Relaxed point defects in Mo6NiZn3N2 (P21)

Each is one defect in a periodic cell, named by the atoms that it adds and removes. Nearby atoms may have rearranged, and its site needn't be the most stable one. Unless it was free, the lattice is the bulk crystal's, which may come from another functional.

One N vacancy (Mo72N23Ni12Zn36), relaxed in r2SCAN:
143
Lattice="-0.0023 6.7329 -6.7278 -0.0046 0 -13.4556 -20.1976 13.4658 -13.48" pbc="T T T"
Ni -18.996 18.072 -30.742
Ni -19.74 16.39 -29.067
Mo -17.794 18.14 -28.359
N -19.38 19.373 -27.779
Mo -15.491 16.526 -27.737
Ni -18.09 15.612 -27.383
Mo -13.803 14.283 -27.216
Mo -19.94 17.728 -26.612
Mo -18.299 13.143 -26.051
N -14.309 15.939 -26.063
Mo -11.503 13.215 -25.982
Zn -17.395 17.287 -25.717
Mo -16.098 14.887 -25.584
Mo -19.408 15.434 -24.902
Zn -13.979 12.993 -24.769
N -17.721 14.298 -24.399
Zn -12.279 11.313 -24.04
Ni -18.995 18.075 -24.012
Mo -9.87 12.748 -23.868
Mo -16.588 12.624 -23.841
Mo -17.245 16 -23.244
Zn -14.736 14.666 -23.094
Mo -12.043 13.775 -22.845
N -16.055 10.914 -22.726
N -9.301 10.979 -22.744
Mo -18.908 13.789 -22.749
Zn -13.028 9.624 -22.35
Zn -6.222 9.63 -22.345
Ni -19.738 16.392 -22.338
Mo -14.365 12.058 -22.174
Mo -10.956 11.497 -21.593
Mo -17.793 18.141 -21.632
Zn -16.463 13.936 -21.408
Mo -8.688 9.817 -21.057
N -12.618 12.646 -21.079
N -19.376 19.374 -21.05
Mo -15.489 16.517 -21.048
Zn -11.324 8.885 -20.669
Zn -4.515 8.889 -20.665
Ni -18.083 15.613 -20.659
Mo -6.996 7.597 -20.488
Mo -13.816 14.269 -20.493
Mo -6.407 10.905 -19.9
Mo -13.224 10.967 -19.911
Mo -19.932 17.727 -19.881
Zn -15.693 12.249 -19.73
Zn -8.886 12.252 -19.718
Mo -4.717 6.426 -19.352
N -14.341 15.975 -19.373
N -7.593 9.232 -19.31
Mo -18.296 13.147 -19.325
Mo -11.523 13.158 -19.345
Zn -10.589 10.573 -18.983
Zn -17.385 17.286 -18.99
Mo -9.372 8.134 -18.763
Mo -2.418 8.05 -18.764
Mo -16.082 14.876 -18.848
Mo -12.526 8.667 -18.228
Mo -5.818 8.72 -18.227
Mo -19.403 15.436 -18.176
Ni -0.467 6.291 -18.053
Zn -7.182 6.271 -18.032
Zn -13.983 12.984 -18.047
N -4.148 7.557 -17.658
Mo -14.902 10.37 -17.685
Mo -8.111 10.397 -17.657
N -17.72 14.297 -17.675
Zn -5.463 4.582 -17.3
Zn -12.275 11.302 -17.307
Mo -2.958 5.904 -17.148
Mo -16.589 12.624 -17.118
Mo -9.79 12.653 -17.116
Mo -10.414 9.147 -16.583
Mo -17.239 15.994 -16.514
Zn -7.933 7.946 -16.363
Zn -14.741 14.67 -16.359
N -2.481 4.207 -15.987
Mo -5.307 7.004 -15.989
N -16.047 10.926 -16
N -9.294 10.919 -16.02
Mo -18.909 13.789 -16.02
Mo -12.114 13.755 -16.016
Zn -13.021 9.608 -15.638
Zn -6.235 9.629 -15.618
Mo -0.796 5.34 -15.49
Mo -14.339 12.057 -15.458
Mo -7.571 5.351 -15.425
Mo -4.119 4.792 -14.814
Mo -10.948 11.483 -14.848
Zn -9.632 7.213 -14.678
Zn -2.816 7.194 -14.674
Zn -16.458 13.936 -14.677
Mo -1.905 3.051 -14.339
N -5.867 5.88 -14.296
Mo -8.701 9.817 -14.311
N -12.615 12.644 -14.297
Zn -11.329 8.882 -13.949
Zn -4.524 8.895 -13.937
Mo -0.27 0.892 -13.778
Mo -6.997 7.586 -13.757
Mo -13.205 10.947 -13.186
Mo -6.406 10.945 -13.161
Ni -2.117 5.519 -13.006
Zn -15.676 12.25 -13
Zn -8.888 12.271 -12.974
N -0.824 2.542 -12.611
Mo -4.717 6.435 -12.618
N -7.559 9.272 -12.616
Zn -3.741 3.847 -12.26
Zn -10.578 10.577 -12.253
Mo -9.24 8.127 -12.085
Mo -2.407 8.047 -12.036
Mo -12.65 8.721 -11.502
Mo -5.847 8.705 -11.482
Zn -7.173 6.257 -11.308
Ni -0.464 6.293 -11.323
N -10.947 7.585 -10.96
Mo -1.292 3.692 -10.913
N -4.142 7.569 -10.934
Mo -14.902 10.363 -10.949
Mo -8.097 10.41 -10.915
Zn -5.463 4.578 -10.572
Mo -2.954 5.907 -10.419
Mo -3.613 2.537 -9.818
Mo -10.385 9.243 -9.793
Ni -1.209 1.244 -9.651
Zn -7.923 7.953 -9.625
N -2.481 4.208 -9.261
Mo -5.304 7.005 -9.269
Mo -0.792 5.338 -8.761
Mo -7.599 5.365 -8.694
Mo -4.112 4.793 -8.084
Zn -9.629 7.212 -7.938
Zn -2.813 7.194 -7.949
Mo -1.905 3.049 -7.611
N -5.871 5.881 -7.585
Mo -0.267 0.894 -7.053
Ni -2.116 5.518 -6.281
N -0.821 2.544 -5.885
Zn -3.739 3.842 -5.531
Mo -1.291 3.692 -4.186
Mo -3.608 2.537 -3.092
Ni -1.206 1.243 -2.922
